Relaxed structures from a DFT study of a regular Al-O bond near the interface of amorphous HfO2 on amorphous Al2O3

They can include metastable forms and reference structures, such as a clean host or a free molecule. Learned potentials proposed many of the starting structures, and made any amorphous part.

A reaction's end (Al52H2Hf40O159), relaxed in HSE06:
253
Lattice="11 0 0 0 11 0 0 0 23.3476" pbc="T T T"
Al 7.755 5.697 0.009
Al 3.311 7.24 0.044
O 0.797 4.56 0.153
Hf 0.028 6.591 0.254
Hf 1.29 9.633 0.312
Hf 4.815 2.3 0.489
O 9.705 3.031 0.501
O 3.776 5.549 0.558
O 6.972 7.184 0.676
O 2.615 0.157 0.846
Hf 8.204 1.801 0.802
O 1.718 7.75 1.119
Hf 4.486 10.046 1.11
O 9.886 8.098 1.207
Hf 7.961 8.874 1.16
O 4.366 7.919 1.401
O 8.523 10.911 1.421
O 1.136 1.984 1.594
O 7.497 4.961 1.611
Hf 5.381 5.871 1.879
O 6.283 9.815 1.932
O 5.103 3.793 1.96
O 10.198 5.572 2.014
O 4.553 1.192 2.102
Hf 0.122 3.755 2.142
O 0.817 9.922 2.291
O 7.147 1.792 2.611
Hf 2.434 0.796 2.849
O 3.478 9.982 2.893
O 1.661 4.411 3.084
Hf 2.883 8.034 3.143
Hf 10.63 8.444 3.127
O 8.428 9.066 3.212
Hf 8.49 5.257 3.321
O 3.893 6.307 3.333
Hf 7.377 10.914 3.425
O 9.594 3.469 3.538
O 6.627 6.471 3.514
O 1.126 7.269 3.647
Hf 5.364 2.667 3.675
O 3.538 1.897 4.192
O 9.426 6.979 4.17
O 7.134 3.967 4.351
O 9.008 0.568 4.476
O 1.283 0.902 4.482
O 4.566 4.262 4.61
Hf 2.657 5.136 4.627
Hf 7.486 7.926 4.766
O 6.401 9.756 4.812
Hf 8.441 2.514 5.047
O 10.771 9.188 4.987
O 6.502 1.528 5.114
O 3.205 8.403 5.071
Hf 10.793 0.123 5.509
O 1.93 3.518 5.603
Hf 5.75 5.559 5.674
O 7.771 6.056 5.783
O 5.779 7.583 5.893
O 1.353 6.069 6.017
Hf 4.647 9.274 6.043
O 4.189 0.253 6.083
Hf 2.656 1.646 6.141
O 10.078 5.088 6.122
Hf 10.538 7.19 6.068
O 10.301 2.088 6.196
O 8.617 8.588 6.25
O 3.841 5.823 6.506
O 1.427 0.026 6.852
O 8.126 3.169 6.909
O 4.367 2.804 6.991
Hf 0.65 4.142 7.021
Hf 5.663 1.226 7.194
O 0.916 8.217 7.311
O 9.905 10.636 7.418
O 7.732 0.82 7.513
O 6.307 4.995 7.541
Hf 8.453 5.107 7.493
Hf 2.562 6.973 7.623
Hf 7.928 9.833 7.575
O 5.884 10.114 7.696
O 1.605 2.437 7.847
O 9.627 6.905 7.862
O 3.715 8.697 7.858
Hf 9.427 1.806 8.089
O 10.081 3.813 8.425
O 1.519 5.357 8.387
Hf 0.644 9.939 8.373
Hf 4.885 4.038 8.619
O 3.865 0.79 8.66
O 5.995 2.352 8.925
O 4.137 5.892 9.322
O 10.998 0.817 9.378
O 8.382 9.228 9.362
Hf 4.28 9.933 9.434
O 8.386 5.483 9.54
Hf 2.211 1.656 9.62
O 3.193 3.509 9.679
O 2.123 10.344 9.751
O 2.246 7.318 9.923
Hf 9.429 7.331 9.861
O 10.994 8.681 9.922
O 8.88 2.188 9.999
O 5.783 8.463 10.026
Hf 2.207 5.242 10.274
O 5.852 10.948 10.425
Hf 9.591 4.065 10.527
O 0.794 3.815 10.566
O 5.621 3.981 10.783
Hf 5.584 1.896 10.871
Hf 4.53 7.145 10.874
O 10.51 6.053 11.019
Hf 7.246 9.601 11.065
O 3.704 1.489 11.248
O 3.631 8.964 11.242
Hf 10.189 0.859 11.301
Hf 1.519 8.891 11.352
O 8.369 7.869 11.492
O 1.277 1.46 11.586
O 8.243 0.273 11.759
O 8.24 4.431 12.045
Al 6.512 4.75 12.046
O 3.198 5.956 12.006
O 6.135 6.489 12.018
O 10.17 2.716 12.117
O 10.978 10.12 12.101
Al 0.872 3.191 12.227
Al 2.725 1.212 12.73
O 6.454 2.064 12.693
Al 10.733 6.274 12.773
O 1.101 7.45 12.827
Al 7.476 7.32 12.966
O 6.824 9.083 12.992
O 0.633 4.781 13.111
O 2.114 10.459 13.215
Al 8.102 1.316 13.321
O 2.232 2.914 13.361
O 9.053 6.33 13.563
Al 2.717 6.609 13.62
O 4.228 0.643 13.652
O 9.811 0.73 13.667
O 6.564 4.582 13.839
Al 0.322 10.664 13.867
Al 8.354 4.531 13.959
O 3.519 8.194 13.991
Al 5.613 1.534 14.187
O 8.612 2.797 14.284
Al 3.558 10.015 14.257
O 7.003 0.456 14.516
O 4.351 5.861 14.472
Al 1.501 4.096 14.673
O 6.729 7.297 14.729
Al 6.812 9.69 14.658
O 0.848 1.198 14.872
Al 10.203 2.109 14.897
Al 4.87 7.524 15.007
Al 5.363 4.602 15.107
O 1.929 5.847 15.07
O 10.8 9.631 15.211
O 10.813 3.801 15.338
O 5.154 9.491 15.287
O 5.204 2.794 15.373
O 8.207 9.159 15.606
O 8.407 5.187 15.784
O 3.045 10.805 15.774
Al 8.184 7.282 15.87
Al 2.182 1.357 16.005
O 2.387 3.207 15.971
O 9.954 7.067 16.203
O 9.623 1.193 16.3
Al 9.307 10.397 16.333
Al 10.229 5.172 16.427
Al 0.026 8.444 16.503
O 4.275 7.339 16.669
Al 2.261 6.268 16.802
O 5.832 4.876 16.853
Al 4.321 10.302 16.988
Al 5.485 2.391 17.141
O 1.598 7.93 17.157
O 5.283 0.718 17.31
O 7.229 2.83 17.332
Al 7.612 4.631 17.3
O 0.707 5.513 17.343
Al 8.489 1.634 17.537
O 7.326 7.155 17.464
O 10.322 9.689 17.631
O 7.994 10.957 17.587
O 2.474 1.569 17.707
Al 2.518 3.403 17.765
Al 5.584 7.609 17.798
O 9.585 4.356 17.921
O 3.176 5.173 17.873
O 5.493 9.327 18.017
O 2.938 10.087 18.209
O 4.398 3.166 18.391
Al 4.883 4.968 18.421
Al 2.076 8.679 18.688
Al 6.845 10.243 18.671
O 1.161 3.564 18.942
Al 0.142 5.06 19.02
O 7.606 5.1 19.029
O 9.105 2.029 19.109
Al 2.634 0.555 19.187
O 5.276 6.564 19.154
Al 7.999 6.937 19.222
Al 10.652 10.393 19.233
O 0.794 0.692 19.475
O 9.722 6.839 19.466
O 7.642 8.845 19.471
Al 8.823 3.828 19.559
O 0.638 9.003 19.682
O 3.028 7.949 19.944
O 6.666 0.443 20.038
O 1.109 6.263 19.963
O 2.74 2.027 20.242
Al 0.976 2.341 20.205
O 5.361 4.418 20.252
Al 3.978 3.225 20.399
Al 10.969 7.546 20.442
O 9.402 10.761 20.415
Al 8.216 1.288 20.494
O 10.263 4.21 20.538
O 3.717 10.696 20.569
O 7.844 3.043 20.84
Al 2.679 6.345 20.781
O 7.234 6.933 20.934
Al 5.691 6.067 20.966
O 3.008 4.579 21.128
Al 7.154 8.648 21.14
Al 3.968 8.894 21.132
Al 5.288 0.311 21.261
O 5.082 2.24 21.426
O 5.633 9.411 21.404
H 2.52 0.067 21.556
Al 6.398 3.49 21.626
O 4.334 7.007 21.703
O 0.532 2.487 21.943
O 1.686 0.21 22.071
O 10.968 8.035 22.145
Al 9.194 10.497 22.128
H 0.219 0.111 22.256
O 8.279 0.958 22.273
Al 10.402 3.891 22.371
O 6.386 5.09 22.395
O 1.965 6.414 22.436
O 8.172 9.165 22.469
O 9.426 5.523 22.748
O 3.185 9.024 22.786
Al 2.557 4.661 22.91
O 10.654 10.752 23.005
O 5.177 0.368 23.061
Al 1.663 1.691 23.209
O 2.997 2.905 23.211
O 6.68 2.754 23.3
